Relaxed structures: P-3m1 Mg3Sb2(0001) on P-3m1 La2O2S(0001)

3 cells of Mg3Sb2(0001) on 4 of La2O2S(0001), with [01-10] along [11-20]; the film is strained by +2.4% and +2.4% in the plane and −1.3% along its normal. The learned potential PET-MAD placed the film on the substrate, for up to three pairs of terminations. DFT then relaxed up to 6 Å on each side of the interface, with the rest of the substrate held and the rest of the film rigid, and the same atoms of each slab alone.

The interface (24 La, 36 Mg, 24 O, 12 S and 24 Sb atoms), relaxed in r2SCAN+rVV10:
120
Lattice="8.0848 0 0 -4.0424 7.0017 0 0 0 61.44" pbc="T T F"
O -0.005 2.33 6.908
O 4.037 2.33 6.908
O -2.026 5.831 6.908
O 2.016 5.831 6.908
La 2.015 1.164 7.476
La 6.057 1.164 7.476
La -0.006 4.665 7.476
La 4.036 4.665 7.476
S 4.037 0.001 9.444
S 8.08 0.001 9.444
S 2.016 3.501 9.444
S 6.059 3.501 9.444
La -0.007 2.331 11.401
La 4.035 2.331 11.401
La -2.028 5.832 11.401
La 2.014 5.832 11.401
O 2.021 1.167 12.033
O 6.064 1.167 12.033
O 0 4.668 12.033
O 4.042 4.668 12.033
O 0 2.334 13.813
O 4.042 2.334 13.813
O -2.021 5.835 13.813
O 2.021 5.835 13.813
La 2.021 1.167 14.448
La 6.064 1.167 14.448
La 0 4.668 14.448
La 4.042 4.668 14.448
S 0 0 16.389
S 4.042 0 16.389
S -2.021 3.501 16.389
S 2.021 3.501 16.389
La 0 2.334 18.33
La 4.042 2.334 18.33
La -2.021 5.835 18.33
La 2.021 5.835 18.33
O 2.021 1.167 18.965
O 6.064 1.167 18.965
O 0 4.668 18.965
O 4.042 4.668 18.965
O 0 2.334 20.745
O 4.042 2.334 20.745
O -2.021 5.835 20.745
O 2.021 5.835 20.745
La 2.017 1.166 21.375
La 6.066 1.169 21.378
La -0.006 4.667 21.376
La 4.045 4.671 21.379
S 0.004 0.026 23.292
S 1.976 3.504 23.274
S -0.005 6.974 23.337
S -1.968 3.495 23.386
La 3.945 2.428 25.204
La 2.06 5.827 25.169
La 0.004 2.217 25.319
La -2.008 5.877 25.398
O 4.09 4.835 25.567
O 2.007 1.153 25.679
O 5.753 1.093 26.036
O 0.448 4.365 26.111
Mg 5.328 1.13 27.973
Mg 0.946 4.085 28.016
Sb 3.768 3.589 28.61
Sb -0.158 1.59 28.783
Sb -0.652 6.193 28.896
Mg -1.734 3.632 29.938
Mg 3.962 6.061 29.935
Mg 2.384 1.645 30.019
Mg 0.205 6.126 31.582
Sb 2.887 6.112 32.6
Sb 2.914 1.433 32.736
Sb -1.137 3.807 32.688
Mg 5.602 1.452 33.588
Mg 1.559 3.786 33.588
Mg -2.483 6.12 33.588
Mg 2.904 1.449 35.527
Mg -1.139 3.783 35.527
Mg 2.904 6.117 35.527
Sb 5.599 1.452 36.492
Sb 1.556 3.785 36.492
Sb -2.486 6.119 36.492
Mg 0.212 1.451 38.114
Mg 4.254 3.785 38.114
Mg 0.212 6.119 38.114
Sb 2.907 1.452 39.73
Sb -1.136 3.785 39.73
Sb 2.907 6.119 39.73
Mg 5.602 1.452 40.696
Mg 1.559 3.786 40.696
Mg -2.483 6.12 40.696
Mg 2.904 1.449 42.634
Mg -1.139 3.783 42.634
Mg 2.904 6.117 42.634
Sb 5.599 1.452 43.599
Sb 1.556 3.785 43.599
Sb -2.486 6.119 43.599
Mg 0.212 1.451 45.221
Mg 4.254 3.785 45.221
Mg 0.212 6.119 45.221
Sb 2.907 1.452 46.837
Sb -1.136 3.785 46.837
Sb 2.907 6.119 46.837
Mg 5.602 1.452 47.803
Mg 1.559 3.786 47.803
Mg -2.483 6.12 47.803
Mg 2.904 1.449 49.742
Mg -1.139 3.783 49.742
Mg 2.904 6.117 49.742
Sb 5.599 1.45 50.705
Sb 1.557 3.784 50.705
Sb -2.486 6.118 50.705
Mg 0.224 1.454 52.257
Mg 4.267 3.788 52.257
Mg 0.224 6.122 52.257
Sb 2.908 1.453 53.985
Sb -1.134 3.787 53.985
Sb 2.908 6.121 53.985
Mg 5.602 1.454 54.59
Mg 1.56 3.788 54.59
Mg -2.483 6.122 54.59

The strained slab of P-3m1 Mg3Sb2(0001) alone (36 Mg and 24 Sb atoms), relaxed in r2SCAN+rVV10:
60
Lattice="8.0848 0 0 -4.0424 7.0017 0 0 0 40.32" pbc="T T F"
Mg 5.413 1.43 6.891
Mg 1.384 3.795 6.887
Sb -0.001 1.513 7.491
Sb 4.038 3.696 7.549
Sb 0.128 6.107 7.772
Mg 2.622 1.462 8.714
Mg -1.398 3.737 8.713
Mg 3.056 6.12 8.683
Mg 0.251 6.111 10.609
Sb 2.918 1.434 11.525
Sb -1.125 3.791 11.526
Sb 2.934 6.115 11.518
Mg 5.618 1.448 12.431
Mg 1.575 3.781 12.431
Mg -2.467 6.115 12.431
Mg 2.92 1.444 14.37
Mg -1.122 3.778 14.37
Mg 2.92 6.112 14.37
Sb 5.615 1.447 15.335
Sb 1.572 3.781 15.335
Sb -2.47 6.115 15.335
Mg 0.228 1.447 16.957
Mg 4.27 3.781 16.957
Mg 0.228 6.114 16.957
Sb 2.923 1.447 18.573
Sb -1.12 3.781 18.573
Sb 2.923 6.115 18.573
Mg 5.618 1.448 19.539
Mg 1.575 3.781 19.539
Mg -2.467 6.115 19.539
Mg 2.92 1.444 21.477
Mg -1.122 3.778 21.477
Mg 2.92 6.112 21.477
Sb 5.615 1.447 22.442
Sb 1.572 3.781 22.442
Sb -2.47 6.115 22.442
Mg 0.228 1.447 24.064
Mg 4.27 3.781 24.064
Mg 0.228 6.114 24.064
Sb 2.923 1.447 25.68
Sb -1.12 3.781 25.68
Sb 2.923 6.115 25.68
Mg 5.618 1.448 26.646
Mg 1.575 3.781 26.646
Mg -2.467 6.115 26.646
Mg 2.92 1.444 28.584
Mg -1.122 3.778 28.584
Mg 2.92 6.112 28.584
Sb 5.615 1.446 29.548
Sb 1.573 3.78 29.548
Sb -2.47 6.114 29.548
Mg 0.24 1.45 31.099
Mg 4.283 3.783 31.099
Mg 0.24 6.117 31.099
Sb 2.924 1.448 32.828
Sb -1.118 3.782 32.828
Sb 2.924 6.116 32.828
Mg 5.618 1.45 33.433
Mg 1.576 3.784 33.433
Mg -2.467 6.118 33.433
